Relaxed point defects in Ag2CdGeTe3Se (Cm)

Each is one defect in a periodic cell, named by the atoms that it adds and removes. Nearby atoms may have rearranged, and its site needn't be the most stable one. Unless it was free, the lattice is the bulk crystal's, which may come from another functional.

One interstitial Cl atom (Ag12Cd6ClGe6Se6Te18, charge -1), relaxed in r2SCAN+rVV10:
49
Lattice="-4.2892 -8.8463 6.2321 4.2892 -8.8463 -6.2321 8.7866 -4.4231 6.2556" pbc="T T T"
Se 4.104 -8.879 -4.797
Ge 2.252 -8.798 -3.253
Te 2.18 -6.695 -1.706
Te 6.387 -11.133 -1.644
Te 2.046 -10.83 -1.638
Ag 4.201 -11.111 0.015
Ag 8.603 -10.937 -0.033
Ag 4.34 -6.542 -0.041
Ag 4.273 -15.367 0.186
Te 0.298 -13.152 1.337
Te 8.932 -13.249 1.442
Te 4.708 -8.82 1.449
Te 0.037 -4.454 1.484
Se 4.315 -13.198 1.58
Se 8.707 -8.852 1.574
Se 0.264 -8.776 1.652
Se 3.961 -4.532 1.827
Cd 2.232 -17.929 2.628
Ge 6.681 -17.671 3.005
Ge 2.36 -13.317 2.978
Cd -2.043 -13.148 2.968
Ge 6.783 -8.882 3.018
Cd 10.819 -17.683 3.134
Cd 6.581 -13.238 3.068
Ge -1.676 -8.741 3.072
Ge 2.055 -4.444 3.138
Cd 2.473 -8.873 3.164
Te 2.155 -15.608 4.158
Te 6.556 -19.759 4.564
Te 6.482 -15.616 4.621
Te 2.197 -11.268 4.616
Te -2.08 -10.845 4.622
Te 6.571 -6.788 4.552
Te 6.55 -10.9 4.666
Te -2.122 -6.744 4.712
Te 2.147 -6.51 4.723
Ag 4.189 -15.702 6.155
Ag 8.784 -11.205 6.235
Ag 8.713 -6.609 6.219
Ag 8.659 -19.958 6.308
Ag 8.619 -15.174 6.276
Ag -0.076 -11.462 6.335
Ag 4.4 -6.762 6.278
Ag 4.348 -11.067 6.375
Cl 2.301 -13.83 6.814
Te 0.44 -8.991 7.514
Te 5.107 -13.329 7.796
Se 4.333 -8.871 7.821
Cd 2.335 -13.26 9.267

One interstitial Cl atom (Ag12Cd6ClGe6Se6Te18, charge +1), relaxed in r2SCAN+rVV10:
49
Lattice="-4.2892 -8.8463 6.2321 4.2892 -8.8463 -6.2321 8.7866 -4.4231 6.2556" pbc="T T T"
Se 4.205 -8.856 -4.686
Ge 2.285 -8.891 -3.233
Te 6.423 -11.177 -1.694
Te 2.106 -10.957 -1.673
Te 2.077 -6.841 -1.638
Ag 4.312 -15.236 -0.087
Ag 8.574 -10.969 -0.061
Ag 4.235 -11.095 0.037
Ag 4.212 -6.359 -0.02
Te 4.654 -17.547 1.407
Te 0.314 -13.297 1.386
Te 9.011 -13.283 1.396
Te 4.724 -8.745 1.356
Te 0.335 -4.558 1.403
Se 4.255 -4.199 1.379
Se 4.333 -13.211 1.56
Se 8.742 -8.966 1.613
Se 0.054 -8.889 1.626
Cd 2.257 -17.687 2.944
Ge 6.765 -9.163 2.942
Cd 6.647 -13.384 2.966
Cd -2 -13.327 3.035
Ge 2.394 -13.277 2.984
Ge -1.929 -8.849 2.982
Cd 2.397 -8.836 2.996
Cd -2.032 -4.46 3
Ge 2.433 -4.372 2.971
Ge 6.691 -17.647 3.066
Cl 5.791 -5.702 3.647
Te 2.131 -15.34 4.549
Te 2.106 -11.194 4.543
Te -2.338 -10.919 4.502
Te 2.271 -6.461 4.546
Te 6.532 -19.734 4.563
Te 6.415 -11.107 4.647
Te -2.17 -6.813 4.574
Te 6.545 -15.623 4.651
Te 6.526 -7.557 5.009
Ag -0.181 -10.908 6.117
Ag 8.677 -20.051 6.234
Ag 4.233 -15.862 6.16
Ag 8.614 -11.327 6.225
Ag 8.711 -15.357 6.287
Ag 4.126 -11.055 6.348
Ag 8.679 -6.588 6.396
Ag 4.145 -6.831 6.492
Te 4.924 -13.447 7.467
Se 4.355 -8.974 7.91
Cd 2.534 -12.475 8.531

One interstitial Cl atom (Ag12Cd6ClGe6Se6Te18, atomic moments summing to 0.7 μB), loosely relaxed in r2SCAN+rVV10:
49
Lattice="-4.2892 -8.8463 6.2321 4.2892 -8.8463 -6.2321 8.7866 -4.4231 6.2556" pbc="T T T"
Se 4.227 -8.707 -4.604
Ge 2.266 -8.861 -3.211
Te 6.428 -11.213 -1.674
Te 2.13 -10.956 -1.686
Te 2.073 -6.824 -1.599
Ag 4.32 -15.259 -0.166
Ag 8.558 -10.96 -0.008
Ag 4.222 -6.408 0.05
Ag 4.245 -11.091 0.058
Ag 0.102 -1.928 0.161
Se 4.188 -4.148 1.296
Te 4.621 -17.526 1.429
Te 0.296 -13.256 1.389
Te 9.026 -13.303 1.383
Te 4.747 -8.774 1.421
Te 0.321 -4.452 1.382
Se 4.288 -13.257 1.512
Se 0.035 -8.814 1.576
Se 8.671 -8.977 1.679
Cd 6.617 -13.463 2.889
Ge -1.948 -8.821 2.931
Ge 2.435 -4.399 2.947
Cd 2.27 -17.691 3.032
Cd -2.047 -13.357 3.003
Ge 2.38 -13.283 2.984
Cd 2.372 -8.825 2.967
Ge 6.674 -17.703 3.063
Ge 6.736 -9.139 3.127
Cl 5.812 -5.84 3.537
Te -2.285 -10.903 4.434
Te 2.122 -11.184 4.521
Te -2.185 -6.792 4.532
Te 6.482 -19.786 4.554
Te 6.549 -15.668 4.637
Te 2.14 -15.316 4.6
Te 6.379 -11.266 4.572
Te 2.314 -6.481 4.553
Te 6.743 -7.689 5.302
Ag -0.157 -10.833 6.08
Ag 8.657 -19.985 6.183
Ag 4.263 -15.891 6.193
Ag 8.558 -11.212 6.198
Ag 8.729 -15.309 6.26
Ag 4.138 -11.069 6.338
Ag 4.279 -6.839 6.395
Te 4.871 -13.448 7.479
Se 4.309 -8.975 7.88
Cd 2.42 -12.646 8.587
Cd 6.714 -8.873 9.185
